Relaxed structures: Fr2PoCl4Br2

Films of Fr2PoCl4Br2 were cut with (100) or (101) faces. Each has the bulk's composition, and bare surfaces. Indices refer to the conventional cell of the ordered crystal (I4/mmm). On the cubic axes of the simpler crystal in which Cl and Br aren't told apart, (100) is of the type {110} and (101) is of the type {111}. The in-plane lattice was held at the bulk's, and all atoms relaxed.

Fr2PoCl4Br2 (I4/mmm), relaxed in PBEsol (VASP):
{"group": "I4/mmm", "cell": {"a": 7.678, "c": 10.597}, "sites": [["Br", "4e", 0, 0, 0.2602], ["Cl", "8h", 0.24, 0.24, 0], ["Fr", "4d", 0, 0.5, 0.25], ["Po", "2a", 0, 0, 0]]}

The (100) surface of Fr2PoCl4Br2 (I4/mmm), 7.7 Å film, relaxed in HSE06 (VASP):
18
Lattice="7.9076 0 0 0 10.9607 0 0 0 20.5239" pbc="T T F"
Cl 2.018 5.48 6.548
Cl 5.89 5.48 6.548
Br 3.954 2.717 8.241
Po 3.954 5.48 8.226
Br 3.954 8.244 8.241
Fr 0 2.94 8.508
Fr 0 8.021 8.508
Cl 2.159 5.48 10.186
Cl 5.749 5.48 10.186
Cl 1.795 0 10.338
Cl 6.113 0 10.338
Fr 3.954 2.54 12.016
Fr 3.954 8.42 12.016
Po 0 0 12.298
Br 0 2.763 12.283
Br 0 8.197 12.283
Cl 1.936 0 13.976
Cl 5.972 0 13.976

The (100) surface of Fr2PoCl4Br2 (I4/mmm), 7.7 Å film, relaxed in PBEsol (VASP):
18
Lattice="7.6772 0 0 0 10.599 0 0 0 20.5239" pbc="T T F"
Cl 1.88 5.299 6.607
Cl 5.798 5.299 6.607
Br 3.839 2.537 8.288
Po 3.839 5.299 8.271
Br 3.839 8.062 8.288
Fr 0 2.826 8.541
Fr 0 7.773 8.541
Cl 2.058 5.299 10.241
Cl 5.62 5.299 10.241
Cl 1.781 0 10.283
Cl 5.896 0 10.283
Fr 3.839 2.473 11.983
Fr 3.839 8.126 11.983
Br 0 2.762 12.236
Br 0 7.837 12.236
Po 0 0 12.253
Cl 1.959 0 13.917
Cl 5.718 0 13.917

The (100) surface of Fr2PoCl4Br2 (I4/mmm), 7.7 Å film, relaxed in r2SCAN (VASP):
18
Lattice="7.8022 0 0 0 10.7239 0 0 0 20.5239" pbc="T T F"
Cl 1.951 5.362 6.546
Cl 5.851 5.362 6.546
Po 3.901 5.362 8.23
Br 3.901 2.586 8.253
Br 3.901 8.138 8.253
Fr 0 2.838 8.491
Fr 0 7.886 8.491
Cl 2.1 5.362 10.201
Cl 5.702 5.362 10.201
Cl 1.801 0 10.323
Cl 6.002 0 10.323
Fr 3.901 2.524 12.032
Fr 3.901 8.2 12.032
Po 0 0 12.294
Br 0 2.776 12.271
Br 0 7.948 12.271
Cl 1.95 0 13.978
Cl 5.852 0 13.978

The (101) surface of Fr2PoCl4Br2 (I4/mmm), 12.4 Å film, relaxed in HSE06 (VASP):
18
Lattice="7.8294 -0.0077 0 -3.8294 6.829 0 0 0 22.4518" pbc="T T F"
Br 1.958 3.435 6.334
Cl 3.881 0.132 6.574
Cl 5.78 3.37 6.574
Fr 7.797 0.011 6.654
Po 3.866 2.316 7.967
Cl 1.98 1.305 9.477
Cl 3.828 4.456 9.477
Fr -0.057 4.617 9.645
Br 5.754 1.209 9.666
Fr 3.689 2.421 12.807
Br -2.122 5.828 12.786
Cl -0.196 2.581 12.975
Cl 1.652 5.733 12.975
Po -0.234 4.721 14.485
Fr 7.494 0.189 15.798
Cl 3.58 0.077 15.878
Cl 5.681 3.659 15.878
Br 1.673 3.602 16.118

The (101) surface of Fr2PoCl4Br2 (I4/mmm), 12.4 Å film, relaxed in PBEsol (VASP):
18
Lattice="7.5865 0.0012 0 -3.703 6.6214 0 0 0 22.4518" pbc="T T F"
Br 1.799 3.395 6.448
Cl 3.727 0.083 6.659
Cl 5.631 3.329 6.659
Fr 7.53 0.034 6.763
Po 3.722 2.268 8.061
Cl 1.846 1.247 9.582
Cl 3.696 4.402 9.582
Fr -0.071 4.492 9.685
Br 5.614 1.158 9.75
Br -2.087 5.674 12.701
Fr 3.598 2.34 12.767
Cl -0.17 2.429 12.87
Cl 1.681 5.584 12.87
Po -0.195 4.564 14.39
Fr 7.286 0.177 15.689
Cl 3.503 0.127 15.792
Cl 5.483 3.504 15.792
Br 1.728 3.437 16.003

The (101) surface of Fr2PoCl4Br2 (I4/mmm), 12.4 Å film, relaxed in r2SCAN (VASP):
18
Lattice="7.6933 0.011 0 -3.7467 6.7194 0 0 0 22.4518" pbc="T T F"
Br 1.876 3.422 6.373
Cl 3.806 0.102 6.604
Cl 5.716 3.359 6.604
Fr 7.662 0.03 6.657
Po 3.797 2.296 8.01
Cl 1.906 1.275 9.528
Cl 3.765 4.444 9.528
Br 5.694 1.183 9.711
Fr -0.053 4.553 9.662
Br -2.109 5.759 12.74
Fr 3.638 2.389 12.79
Cl -0.179 2.498 12.924
Cl 1.679 5.667 12.924
Po -0.211 4.646 14.442
Cl 3.526 0.121 15.848
Fr 7.364 0.204 15.795
Cl 5.563 3.595 15.848
Br 1.709 3.52 16.079
